Relaxed crystal structures

SrSc2ZrS6 (P-31m), relaxed in r2SCAN:
{"group": "P-31m", "cell": {"a": 6.4, "c": 7.267}, "sites": [["Zr", "1a", 0, 0, 0], ["Sr", "1b", 0, 0, 0.5], ["Sc", "2c", "1/3", "2/3", 0], ["S", "6k", 0.3307, 0, 0.2002]]}

LuScS3 (Pmmn), relaxed in r2SCAN:
{"group": "Pmmn", "origin": 2, "cell": {"a": 3.752, "b": 5.213, "c": 11.715}, "sites": [["Sc", "2a", 0.25, 0.25, 0.9139], ["Lu", "2a", 0.25, 0.25, 0.5964], ["S", "2b", 0.25, 0.75, 0.9375], ["S", "2b", 0.25, 0.75, 0.2408], ["S", "2b", 0.25, 0.75, 0.5638]]}

ScGaS3 (Pmn21), relaxed in r2SCAN:
{"group": "Pmn2_1", "cell": {"a": 3.734, "b": 11.272, "c": 5.141}, "sites": [["Sc", "2a", 0, 0.0915, 0], ["Ga", "2a", 0, 0.5911, 0.7016], ["S", "2a", 0, 0.0656, 0.4967], ["S", "2a", 0, 0.7526, 0.4606], ["S", "2a", 0, 0.4144, 0.4694]]}

ScGeAsS2 (Pmn21), relaxed in r2SCAN:
{"group": "Pmn2_1", "cell": {"a": 3.809, "b": 11.217, "c": 5.219}, "sites": [["Sc", "2a", 0, 0.091, 0], ["Ge", "2a", 0, 0.5842, 0.7], ["S", "2a", 0, 0.0633, 0.4959], ["S", "2a", 0, 0.7535, 0.4665], ["As", "2a", 0, 0.3907, 0.4869]]}

ScGaSeS2 (Pmn21), relaxed in r2SCAN:
{"group": "Pmn2_1", "cell": {"a": 3.82, "b": 11.38, "c": 5.188}, "sites": [["Sc", "2a", 0, 0.0893, 0], ["Ga", "2a", 0, 0.5956, 0.6988], ["S", "2a", 0, 0.0635, 0.4964], ["S", "2a", 0, 0.7585, 0.4666], ["Se", "2a", 0, 0.4039, 0.4892]]}
